Relaxed structures from a DFT study of Al vacancy in Zr3Al (Pm-3m)

They can include metastable forms and reference structures, such as a clean host or a free molecule. Learned potentials proposed many of the starting structures, and made any amorphous part.

A periodic cell (Al26Zr81), relaxed in r2SCAN:
107
Lattice="13.1323 0 0 0 13.1323 0 0 0 13.1323" pbc="T T T"
Al 4.34 0 -0.001
Al 8.792 0 -0.001
Zr 2.216 2.216 -0.001
Zr 6.566 2.179 0
Zr 10.915 2.217 -0.001
Al -0.001 4.34 -0.001
Al 4.373 4.373 -0.001
Al 8.759 4.373 -0.001
Zr 2.177 6.567 -0.001
Zr 6.566 6.566 -0.001
Zr 10.954 6.566 -0.001
Al -0.001 8.793 -0.001
Al 4.373 8.76 -0.001
Al 8.759 8.76 -0.001
Zr 2.215 10.917 -0.001
Zr 10.916 10.917 -0.001
Zr 6.565 10.954 -0.001
Zr 2.216 0 2.216
Zr 6.566 0 2.178
Zr 10.915 0.001 2.216
Zr 0 2.216 2.216
Zr 4.378 2.188 2.187
Zr 8.753 2.188 2.187
Zr 2.187 4.379 2.187
Zr 6.566 4.378 2.188
Zr 10.944 4.378 2.187
Zr 0 6.567 2.177
Zr 4.377 6.566 2.188
Zr 8.755 6.567 2.188
Zr 2.187 8.754 2.187
Zr 6.566 8.756 2.188
Zr 10.944 8.754 2.187
Zr -0.001 10.916 2.215
Zr 4.378 10.945 2.187
Zr 8.754 10.945 2.187
Al -0.001 0 4.339
Al 4.373 0 4.372
Al 8.759 0 4.372
Zr 2.187 2.188 4.378
Zr 6.565 2.189 4.376
Zr 10.944 2.188 4.378
Al 0 4.373 4.372
Al 4.374 4.375 4.374
Al 8.757 4.375 4.374
Zr 2.188 6.567 4.376
Zr 6.566 6.567 4.376
Zr 10.943 6.566 4.377
Al -0.001 8.76 4.372
Al 4.374 8.758 4.374
Al 8.757 8.758 4.374
Zr 2.187 10.945 4.378
Zr 6.566 10.944 4.376
Zr 10.944 10.945 4.378
Zr 2.178 0 6.565
Zr 6.566 0 6.565
Zr 10.954 0 6.566
Zr 0 2.178 6.566
Zr 4.376 2.189 6.565
Zr 8.755 2.189 6.566
Zr 2.188 4.378 6.566
Zr 6.565 4.377 6.566
Zr 10.943 4.377 6.566
Zr 0 6.567 6.566
Zr 4.376 6.567 6.566
Zr 8.755 6.566 6.566
Zr 2.188 8.756 6.566
Zr 6.566 8.756 6.566
Zr 10.943 8.755 6.566
Zr 4.377 10.944 6.566
Zr 8.755 10.944 6.566
Zr -0.001 10.955 6.566
Al -0.001 0 8.792
Al 4.372 0 8.759
Al 8.759 0 8.759
Zr 2.187 2.188 8.753
Zr 6.566 2.189 8.754
Zr 10.944 2.188 8.753
Al 0 4.373 8.759
Al 4.374 4.375 8.757
Al 8.757 4.375 8.757
Zr 2.188 6.566 8.755
Zr 6.566 6.566 8.755
Zr 10.943 6.566 8.755
Al -0.001 8.76 8.759
Al 4.374 8.758 8.757
Al 8.757 8.758 8.757
Zr 2.187 10.945 8.753
Zr 6.566 10.944 8.755
Zr 10.944 10.945 8.753
Zr 2.216 0.001 10.916
Zr 10.915 0 10.915
Zr -0.001 2.216 10.915
Zr 4.378 2.188 10.944
Zr 8.753 2.188 10.944
Zr 2.187 4.378 10.944
Zr 6.566 4.377 10.943
Zr 10.944 4.379 10.944
Zr 4.376 6.566 10.943
Zr 8.755 6.566 10.943
Zr 2.187 8.754 10.944
Zr 6.566 8.755 10.943
Zr 10.944 8.754 10.944
Zr 0 10.916 10.916
Zr 4.378 10.945 10.944
Zr 8.753 10.945 10.944
Zr 6.566 0.001 10.954
Zr -0.001 6.567 10.954

A periodic cell (Al26Zr81), relaxed in r2SCAN:
107
Lattice="13.1323 0 0 0 13.1323 0 0 0 13.1323" pbc="T T T"
Al 4.376 0.003 0.002
Al 8.757 0.003 0.002
Zr 2.27 2.224 0.001
Zr 10.862 2.224 0.001
Al 4.371 4.384 0.007
Al 8.762 4.384 0.007
Zr 2.176 6.547 0.008
Zr 10.957 6.547 0.008
Zr 6.566 6.555 0
Al 4.375 8.746 0.002
Al 8.758 8.746 0.002
Zr 6.566 10.936 0.004
Zr 2.206 10.951 0.009
Zr 10.927 10.951 0.009
Zr 0 0.239 0.238
Zr 2.27 0.001 2.223
Zr 10.863 0.002 2.223
Zr 4.406 2.201 2.2
Zr 8.727 2.201 2.2
Zr 2.119 4.334 2.188
Zr 11.013 4.334 2.188
Zr 6.566 4.395 2.193
Zr 4.347 6.548 2.191
Zr 8.785 6.548 2.191
Zr 0 6.594 2.18
Zr 2.197 8.75 2.191
Zr 6.566 8.726 2.186
Zr 10.936 8.75 2.191
Zr 0 10.884 2.214
Zr 4.388 10.933 2.196
Zr 8.745 10.933 2.196
Zr 6.566 13.13 2.195
Zr 2.119 2.188 4.333
Zr 11.014 2.188 4.333
Al 0 13.095 4.346
Al 4.371 0.007 4.384
Al 8.762 0.007 4.384
Zr 6.566 2.193 4.394
Al 0 4.401 4.401
Al 4.34 4.365 4.364
Al 8.792 4.365 4.364
Zr 2.177 6.551 4.37
Zr 6.566 6.557 4.375
Zr 10.956 6.551 4.37
Al 0 8.747 4.39
Al 4.376 8.743 4.377
Al 8.757 8.743 4.377
Zr 2.193 10.932 4.393
Zr 6.566 10.935 4.378
Zr 10.94 10.932 4.393
Zr 2.176 0.008 6.547
Zr 10.957 0.008 6.547
Zr 4.347 2.191 6.548
Zr 8.785 2.191 6.548
Zr 6.566 0 6.555
Zr 0 2.181 6.594
Zr 2.177 4.37 6.551
Zr 6.566 4.375 6.556
Zr 10.956 4.37 6.551
Zr 0 6.585 6.584
Zr 4.382 6.555 6.555
Zr 8.751 6.555 6.555
Zr 2.194 8.747 6.566
Zr 10.939 8.747 6.566
Zr 6.566 8.752 6.559
Zr 0 10.919 6.575
Zr 4.378 10.943 6.563
Zr 8.755 10.943 6.563
Al 4.375 0.003 8.745
Al 8.758 0.003 8.745
Zr 2.197 2.191 8.749
Zr 6.566 2.186 8.726
Zr 10.936 2.191 8.749
Al 0 4.391 8.746
Al 4.376 4.377 8.743
Al 8.757 4.377 8.743
Zr 2.194 6.566 8.747
Zr 10.939 6.566 8.747
Zr 6.566 10.947 8.747
Zr 6.566 6.56 8.751
Al 0 8.76 8.76
Al 4.382 8.752 8.752
Al 8.751 8.752 8.752
Zr 2.197 10.944 8.753
Zr 10.936 10.944 8.753
Al 0 13.124 8.763
Zr 6.566 0.005 10.936
Zr 0 2.214 10.883
Zr 4.388 2.196 10.932
Zr 8.745 2.196 10.932
Zr 2.193 4.394 10.932
Zr 6.566 4.378 10.935
Zr 10.94 4.394 10.932
Zr 0 6.575 10.918
Zr 4.378 6.564 10.942
Zr 8.755 6.564 10.942
Zr 6.566 8.748 10.947
Zr 2.197 8.753 10.943
Zr 10.935 8.753 10.943
Zr 0 10.939 10.938
Zr 4.388 10.94 10.939
Zr 8.745 10.94 10.939
Zr 2.206 0.009 10.951
Zr 10.927 0.009 10.951
Zr 6.566 2.196 13.13
Al 0 4.346 13.094
Al 0 8.763 13.123

A periodic cell (Al26Zr81), relaxed in r2SCAN:
107
Lattice="13.1323 0 0 0 13.1323 0 0 0 13.1323" pbc="T T T"
Zr 0.001 0.048 0.042
Al 4.346 0.008 0.016
Al 8.788 0.008 0.016
Zr 2.195 2.219 0.044
Zr 6.567 2.183 0
Zr 10.939 2.219 0.043
Al 0.001 4.353 0.006
Al 4.371 4.376 0.011
Al 8.762 4.376 0.011
Zr 2.17 6.551 0.005
Zr 6.567 6.558 0.007
Zr 10.964 6.551 0.005
Al 4.379 8.747 0.007
Al 8.755 8.747 0.007
Zr 2.22 10.927 0.006
Zr 6.567 10.95 0.014
Zr 10.913 10.927 0.006
Zr 2.127 0.067 2.224
Zr 11.006 0.067 2.224
Al 0.001 2.236 2.16
Zr 4.405 2.186 2.202
Zr 8.729 2.186 2.202
Zr 2.175 4.357 2.201
Zr 6.567 4.387 2.192
Zr 10.959 4.356 2.201
Zr 0.001 6.618 2.203
Zr 4.36 6.556 2.191
Zr 8.773 6.556 2.191
Zr 2.192 8.742 2.192
Zr 10.941 8.742 2.192
Zr 6.567 8.752 2.188
Zr 0.001 10.873 2.182
Zr 4.362 10.95 2.195
Zr 8.771 10.95 2.195
Zr 6.567 13.118 2.204
Zr 2.175 2.216 4.347
Zr 10.959 2.216 4.347
Al 4.331 0.006 4.38
Al 8.803 0.006 4.38
Zr 6.567 2.177 4.392
Al 0.001 4.357 4.368
Al 4.361 4.367 4.372
Al 8.773 4.367 4.372
Zr 2.159 6.558 4.377
Zr 6.567 6.563 4.371
Zr 10.974 6.558 4.377
Al 0.001 8.784 4.395
Al 4.375 8.751 4.373
Al 8.759 8.751 4.373
Zr 2.234 10.901 4.388
Zr 10.899 10.901 4.388
Zr 6.567 10.95 4.372
Zr 2.166 4.374 6.54
Zr 10.968 4.374 6.54
Zr 2.223 0 6.602
Zr 6.567 0.009 6.555
Zr 10.91 0 6.602
Zr 0 2.216 6.634
Zr 4.359 2.192 6.55
Zr 8.775 2.192 6.55
Zr 6.567 4.374 6.557
Zr 0.001 6.584 6.576
Zr 4.381 6.556 6.557
Zr 8.753 6.556 6.557
Zr 6.567 8.746 6.558
Zr 2.197 8.755 6.561
Zr 10.937 8.755 6.561
Zr 0.001 10.926 6.584
Zr 4.391 10.945 6.558
Zr 8.743 10.945 6.557
Al 4.387 0.004 8.74
Al 8.747 0.005 8.74
Zr 2.196 2.199 8.741
Zr 6.567 2.197 8.745
Zr 10.937 2.199 8.741
Al 0.001 4.391 8.743
Al 4.372 4.373 8.747
Al 8.762 4.373 8.747
Zr 2.199 6.564 8.746
Zr 10.935 6.564 8.746
Al 0.001 8.763 8.742
Zr 2.204 10.941 8.744
Zr 6.567 10.941 8.746
Zr 10.93 10.941 8.744
Al 0.001 13.117 8.735
Zr 6.567 6.554 8.752
Al 4.385 8.753 8.751
Al 8.749 8.753 8.751
Zr 2.236 0.002 10.902
Zr 6.567 0.008 10.941
Zr 10.898 0.002 10.902
Zr 0.001 2.207 10.866
Zr 4.375 2.193 10.947
Zr 8.758 2.193 10.947
Zr 2.183 4.386 10.941
Zr 6.567 4.374 10.949
Zr 10.951 4.386 10.941
Zr 0.001 6.579 10.919
Zr 4.379 6.558 10.946
Zr 8.754 6.558 10.946
Zr 2.202 8.747 10.94
Zr 6.567 8.745 10.95
Zr 10.931 8.747 10.94
Zr 0.001 10.916 10.917
Zr 4.401 10.942 10.946
Zr 8.733 10.942 10.946
Al 0.001 8.764 13.118

A periodic cell (Al26Zr81), relaxed in r2SCAN:
107
Lattice="13.1323 0 0 0 13.1323 0 0 0 13.1323" pbc="T T T"
Zr 10.98 2.224 0.036
Al 0.009 4.371 0.015
Al 4.371 4.357 0.012
Al 8.751 4.373 0
Zr 10.954 6.548 0.002
Zr 6.559 6.565 0.001
Al 8.747 8.75 0.002
Al 4.384 8.766 0.011
Zr 2.228 10.9 0.018
Zr 6.556 10.958 0.016
Zr 2.199 2.228 0.112
Zr 0.165 0.011 0.376
Zr 10.918 0.071 2.19
Zr 4.395 2.124 2.188
Zr 8.716 2.202 2.188
Al 13.091 2.371 2.191
Zr 2.205 4.419 2.189
Zr 6.551 4.359 2.189
Zr 10.906 4.391 2.188
Zr 0.004 6.618 2.189
Zr 4.383 6.562 2.189
Zr 8.733 6.555 2.188
Zr 2.206 8.708 2.189
Zr 10.929 8.718 2.188
Zr 6.551 8.786 2.189
Zr 13.088 10.775 2.19
Zr 8.772 10.94 2.188
Zr 4.323 11.03 2.188
Zr 6.594 13.121 2.189
Zr 0.153 0.01 4.016
Zr 2.199 2.225 4.264
Zr 10.976 2.226 4.342
Al 4.366 0.007 4.405
Al 8.767 0.011 4.385
Zr 6.552 2.178 4.387
Al 0.009 4.37 4.363
Al 4.371 4.356 4.365
Al 8.751 4.374 4.378
Zr 10.954 6.548 4.376
Zr 2.179 6.556 4.392
Zr 6.559 6.565 4.376
Al 0.005 8.743 4.404
Al 8.747 8.749 4.376
Al 4.383 8.767 4.366
Zr 2.227 10.903 4.358
Zr 10.925 10.926 4.39
Zr 6.557 10.957 4.362
Zr 2.18 4.363 6.545
Zr 0.023 10.928 6.548
Zr 2.213 0.009 6.597
Zr 6.578 0.007 6.588
Zr 10.949 0.007 6.551
Zr 0.03 2.196 6.587
Zr 4.365 2.188 6.554
Zr 8.777 2.191 6.563
Zr 6.565 4.374 6.562
Zr 10.971 4.376 6.557
Zr 0.005 6.577 6.59
Zr 4.384 6.555 6.565
Zr 8.756 6.56 6.564
Zr 2.211 8.757 6.566
Zr 6.564 8.75 6.56
Zr 10.941 8.752 6.571
Zr 8.748 10.946 6.563
Zr 4.394 10.95 6.562
Al 4.394 0.005 8.756
Al 8.775 0.004 8.755
Zr 2.204 2.201 8.756
Zr 6.573 2.192 8.755
Zr 10.956 2.197 8.755
Al 0.011 4.38 8.755
Al 4.376 4.37 8.755
Al 8.768 4.373 8.755
Zr 2.198 6.558 8.754
Zr 6.568 6.554 8.755
Zr 10.949 6.562 8.755
Al 0.01 8.765 8.755
Al 4.39 8.754 8.755
Al 8.753 8.753 8.755
Zr 2.21 10.94 8.756
Zr 6.572 10.948 8.755
Zr 10.947 10.945 8.755
Al 0.005 13.12 8.755
Zr 2.212 0.009 10.915
Zr 6.579 0.007 10.923
Zr 0.028 2.196 10.924
Zr 8.778 2.191 10.947
Zr 6.566 4.373 10.948
Zr 0.005 6.577 10.919
Zr 4.384 6.555 10.945
Zr 8.756 6.56 10.947
Zr 2.211 8.756 10.943
Zr 6.565 8.751 10.95
Zr 10.941 8.753 10.94
Zr 8.749 10.946 10.947
Zr 4.394 10.95 10.948
Zr 10.949 0.006 10.959
Zr 4.365 2.188 10.957
Zr 2.18 4.363 10.965
Zr 10.971 4.377 10.954
Zr 0.023 10.929 10.962
Al 4.365 0.007 13.106
Al 8.768 0.011 13.126
Zr 6.551 2.177 13.123
Zr 2.179 6.556 13.118
Al 0.005 8.743 13.107
Zr 10.927 10.928 13.121

A periodic cell (Al26Zr81), relaxed in r2SCAN:
107
Lattice="13.1323 0 0 0 13.1323 0 0 0 13.1323" pbc="T T T"
Al 8.764 0 0.011
Zr 6.547 2.176 0.028
Zr 10.953 2.206 0.029
Zr 2.224 2.273 0.02
Al 0.003 4.378 0.022
Al 4.384 4.372 0.027
Al 8.746 4.375 0.022
Zr 2.196 6.567 0.017
Zr 6.555 6.567 0.02
Zr 10.936 6.567 0.024
Al 0.003 8.756 0.022
Al 4.384 8.761 0.027
Al 8.746 8.758 0.022
Zr 2.224 10.86 0.02
Zr 10.953 10.927 0.029
Zr 6.547 10.957 0.028
Zr 0.248 0 0.267
Zr 6.595 0 2.2
Zr 10.885 0 2.234
Zr 4.332 2.119 2.207
Zr 8.751 2.197 2.211
Zr 0.001 2.273 2.243
Zr 6.549 4.347 2.21
Zr 2.201 4.407 2.22
Zr 10.933 4.389 2.216
Zr 4.395 6.567 2.213
Zr 8.726 6.567 2.206
Zr 13.13 6.567 2.215
Zr 2.201 8.726 2.22
Zr 10.933 8.744 2.216
Zr 6.549 8.786 2.211
Zr 0.001 10.86 2.243
Zr 8.751 10.936 2.211
Zr 4.333 11.014 2.207
Al 4.402 0 4.421
Al 8.747 0 4.41
Al 13.095 0 4.364
Zr 2.188 2.119 4.353
Zr 6.551 2.177 4.389
Zr 10.932 2.193 4.413
Al 4.365 4.34 4.384
Al 0.007 4.372 4.404
Al 8.743 4.376 4.397
Zr 2.193 6.567 4.415
Zr 6.557 6.566 4.394
Zr 10.935 6.567 4.398
Al 0.007 8.762 4.404
Al 4.365 8.793 4.384
Al 8.743 8.757 4.397
Zr 10.932 10.94 4.413
Zr 2.188 11.014 4.352
Zr 6.552 10.956 4.389
Zr 2.181 0 6.614
Zr 6.584 0 6.604
Zr 10.919 0 6.594
Zr 0.009 2.176 6.566
Zr 4.37 2.177 6.571
Zr 8.747 2.194 6.585
Zr 2.191 4.347 6.568
Zr 6.555 4.382 6.575
Zr 10.943 4.377 6.584
Zr 0 6.567 6.575
Zr 4.375 6.567 6.576
Zr 8.752 6.567 6.579
Zr 2.191 8.786 6.568
Zr 6.556 8.751 6.575
Zr 10.943 8.756 6.583
Zr 8.747 10.939 6.585
Zr 0.009 10.957 6.566
Zr 4.37 10.956 6.571
Zr 2.186 6.566 8.745
Al 4.391 0 8.767
Al 8.76 0 8.78
Al 13.124 0 8.783
Zr 2.191 2.197 8.77
Zr 6.566 2.194 8.767
Zr 10.944 2.197 8.773
Al 0.003 4.375 8.765
Al 4.377 4.376 8.763
Al 8.752 4.382 8.772
Zr 6.56 6.567 8.771
Zr 10.947 6.567 8.767
Al 0.003 8.758 8.765
Al 4.378 8.757 8.763
Al 8.752 8.751 8.772
Zr 2.191 10.936 8.77
Zr 6.566 10.939 8.767
Zr 10.944 10.936 8.773
Zr 2.214 0 10.904
Zr 6.575 0 10.939
Zr 10.94 0 10.958
Zr 0.009 2.205 10.972
Zr 4.394 2.194 10.952
Zr 8.754 2.197 10.963
Zr 2.196 4.389 10.952
Zr 6.564 4.377 10.962
Zr 10.94 4.388 10.959
Zr 0.005 6.567 10.955
Zr 4.378 6.567 10.954
Zr 8.747 6.567 10.967
Zr 2.196 8.744 10.952
Zr 10.94 8.745 10.959
Zr 6.564 8.756 10.962
Zr 0.009 10.928 10.972
Zr 4.394 10.939 10.952
Zr 8.754 10.936 10.963
Al 4.345 0 13.114
